Relaxed structures: Fm-3m Ag(111) on P63mc ZnS(0001)A [4H polytype]

7 cells of Ag(111) on 4 of ZnS(0001)A, with [3-1-2] along [11-20]; the film is strained by −0.6% and −0.6% in the plane and +0.6% along its normal. The learned potential PET-MAD placed the film on the substrate, for up to three pairs of terminations. DFT then relaxed up to 6 Å on each side of the interface, with the rest of the substrate held and the rest of the film rigid, and the same atoms of each slab alone.

The interface (Ag35S32Zn32), relaxed in r2SCAN+rVV10:
99
Lattice="7.5918 0 0 -3.7959 6.5747 0 0 0 50.4" pbc="T T F"
S 3.794 2.159 7.694
S -1.864 5.505 7.697
S 1.863 5.505 7.697
Zn 3.795 0.009 8.573
Zn 2.279 3.515 8.63
Zn 5.309 3.516 8.628
Zn 3.794 6.139 8.629
S -0.002 0.02 10.893
S 3.795 0.003 10.919
S -1.886 3.282 10.892
S 1.881 3.282 10.892
Zn 1.915 1.089 11.677
Zn 5.675 1.089 11.677
Zn -0.002 4.406 11.677
Zn 3.793 4.386 11.689
S 1.898 1.096 14.009
S 5.694 1.096 14.009
S 0 4.383 14.009
S 3.796 4.383 14.009
Zn 0 0 14.789
Zn 3.796 0 14.789
Zn -1.898 3.287 14.789
Zn 1.898 3.287 14.789
S 0 0 17.112
S 3.796 0 17.112
S -1.898 3.287 17.112
S 1.898 3.287 17.112
Zn 0 2.192 17.891
Zn 3.796 2.192 17.891
Zn -1.898 5.479 17.891
Zn 1.898 5.479 17.891
S 0 2.192 20.222
S 3.796 2.192 20.222
S -1.898 5.479 20.222
S 1.898 5.479 20.222
Zn 0 0 21.001
Zn 3.796 0 21.001
Zn -1.898 3.287 21.001
Zn 1.898 3.287 21.001
S 0 0 23.325
S 3.796 0 23.325
S -1.898 3.287 23.325
S 1.898 3.287 23.325
Zn 1.898 1.096 24.104
Zn 5.694 1.096 24.104
Zn 0 4.383 24.104
Zn 3.796 4.383 24.104
S 1.908 1.132 26.425
S 5.697 1.092 26.445
S 0.034 4.354 26.425
S 3.762 4.366 26.425
Zn -1.901 3.319 27.163
Zn -0.024 6.547 27.162
Zn -3.758 6.56 27.163
Zn 1.902 3.284 27.348
S -1.911 3.43 29.466
S -3.645 6.506 29.465
S -0.115 6.475 29.464
S 1.904 3.28 29.754
Zn -0.136 2.122 30.174
Zn 3.925 2.09 30.178
Zn 1.924 5.626 30.173
Zn -1.887 5.467 30.812
S 5.701 1.087 31.68
Ag 1.365 0.416 33.121
Ag 4.665 4.231 33.118
Ag -0.287 5.178 33.12
Ag 1.912 3.279 33.21
Ag 3.942 1.463 33.35
Ag -0.672 2.424 33.344
Ag 2.475 5.942 33.342
Ag -0.253 0.759 35.624
Ag 2.414 1.696 35.611
Ag 5.173 2.656 35.626
Ag 0.293 3.63 35.609
Ag 3.033 4.503 35.613
Ag -1.882 5.468 35.59
Ag 0.819 6.409 35.621
Ag 2.997 0.133 37.974
Ag 5.708 1.073 37.974
Ag 0.828 2.012 37.974
Ag 3.539 2.951 37.974
Ag -1.341 3.89 37.974
Ag 1.37 4.829 37.974
Ag 4.081 5.769 37.974
Ag 1.374 0.445 40.336
Ag 4.086 1.385 40.336
Ag -0.795 2.324 40.336
Ag 1.917 3.263 40.336
Ag 4.628 4.202 40.336
Ag -0.252 5.142 40.336
Ag 2.459 6.081 40.336
Ag -0.255 0.76 42.71
Ag 2.457 1.699 42.71
Ag 5.168 2.638 42.71
Ag 0.288 3.578 42.71
Ag 2.999 4.517 42.71
Ag -1.881 5.456 42.71
Ag 0.83 6.395 42.71

The strained slab of Fm-3m Ag(111) alone (Ag35), relaxed in r2SCAN+rVV10:
35
Lattice="7.5918 0 0 -3.7959 6.5747 0 0 0 23.04" pbc="T T F"
Ag 4.3 0.654 6.785
Ag -0.58 1.593 6.784
Ag 2.132 2.533 6.786
Ag 4.844 3.472 6.785
Ag -0.037 4.411 6.783
Ag 2.674 5.35 6.784
Ag -2.206 6.289 6.784
Ag 7.554 0.028 9.161
Ag 2.673 0.967 9.162
Ag 5.385 1.906 9.163
Ag 0.503 2.846 9.161
Ag 3.215 3.785 9.162
Ag -1.664 4.725 9.161
Ag 1.047 5.662 9.161
Ag 5.924 0.342 11.521
Ag 1.043 1.282 11.521
Ag 3.755 2.221 11.521
Ag -1.126 3.16 11.521
Ag 1.585 4.099 11.521
Ag 4.297 5.039 11.521
Ag -0.584 5.978 11.521
Ag 4.301 0.655 13.884
Ag -0.579 1.594 13.884
Ag 2.132 2.533 13.884
Ag 4.843 3.472 13.884
Ag -0.037 4.412 13.884
Ag 2.674 5.351 13.884
Ag -2.206 6.29 13.884
Ag 7.553 0.03 16.257
Ag 2.672 0.969 16.257
Ag 5.383 1.908 16.257
Ag 0.503 2.848 16.257
Ag 3.214 3.787 16.257
Ag -1.666 4.726 16.257
Ag 1.045 5.665 16.257

The interface (Ag35S32Zn32), relaxed in r2SCAN+rVV10:
99
Lattice="7.5918 0 0 -3.7959 6.5747 0 0 0 50.4" pbc="T T F"
S -1.9 3.336 7.686
S -3.764 6.56 7.685
S -0.039 6.561 7.687
Zn -0.384 1.977 8.615
Zn 4.178 1.977 8.616
Zn -1.901 5.486 8.573
Zn 1.894 5.923 8.617
S 0.001 2.197 10.886
S 3.793 2.196 10.887
S -1.899 5.483 10.928
S 1.897 5.48 10.888
Zn -1.899 3.304 11.679
Zn 1.897 3.291 11.664
Zn -3.784 6.572 11.679
Zn -0.013 6.571 11.679
S 0 0 14.003
S 3.796 0 14.003
S -1.898 3.287 14.003
S 1.898 3.287 14.003
Zn 1.898 1.096 14.782
Zn 5.694 1.096 14.782
Zn 0 4.383 14.782
Zn 3.796 4.383 14.782
S 1.898 1.096 17.113
S 5.694 1.096 17.113
S 0 4.383 17.113
S 3.796 4.383 17.113
Zn 0 0 17.892
Zn 3.796 0 17.892
Zn -1.898 3.287 17.892
Zn 1.898 3.287 17.892
S 0 0 20.215
S 3.796 0 20.215
S -1.898 3.287 20.215
S 1.898 3.287 20.215
Zn 0 2.192 20.994
Zn 3.796 2.192 20.994
Zn -1.898 5.479 20.994
Zn 1.898 5.479 20.994
S 0 2.192 23.325
S 3.796 2.192 23.325
S -1.898 5.479 23.325
S 1.898 5.479 23.325
Zn 0 0 24.105
Zn 3.796 0 24.105
Zn -1.898 3.287 24.105
Zn 1.898 3.287 24.105
S 7.586 0.002 26.367
S -1.887 3.304 26.448
S 1.873 3.294 26.448
S 0.002 6.556 26.448
Zn 1.875 1.077 27.165
Zn 5.715 1.092 27.17
Zn 3.784 4.411 27.165
Zn -0.004 4.386 27.344
S 1.763 1.006 29.469
S 5.827 1.044 29.476
S 3.764 4.545 29.468
S -0.009 4.39 29.764
Zn 3.804 0.161 30.183
Zn 2.009 3.2 30.179
Zn 5.54 3.238 30.18
Zn 7.582 0.005 30.823
S 3.776 2.207 31.683
Ag -0.572 1.543 33.13
Ag 2.726 5.359 33.129
Ag -2.227 6.305 33.132
Ag -0.027 4.405 33.222
Ag 4.329 0.493 33.355
Ag 2.008 2.588 33.352
Ag 4.979 3.551 33.354
Ag 7.56 0.024 35.6
Ag 2.669 0.965 35.631
Ag 5.394 1.89 35.634
Ag 0.471 2.826 35.617
Ag 3.228 3.787 35.634
Ag -1.652 4.76 35.619
Ag 1.088 5.634 35.625
Ag 5.931 0.326 37.983
Ag 1.05 1.265 37.983
Ag 3.762 2.204 37.983
Ag -1.119 3.144 37.983
Ag 1.593 4.083 37.983
Ag 4.304 5.022 37.983
Ag -0.576 5.961 37.983
Ag 4.308 0.638 40.346
Ag -0.572 1.577 40.346
Ag 2.139 2.516 40.346
Ag 4.851 3.456 40.346
Ag -0.03 4.395 40.346
Ag 2.681 5.334 40.346
Ag -2.199 6.273 40.346
Ag 7.56 0.013 42.72
Ag 2.679 0.952 42.72
Ag 5.391 1.892 42.72
Ag 0.51 2.831 42.72
Ag 3.222 3.77 42.72
Ag -1.659 4.709 42.72
Ag 1.053 5.649 42.72
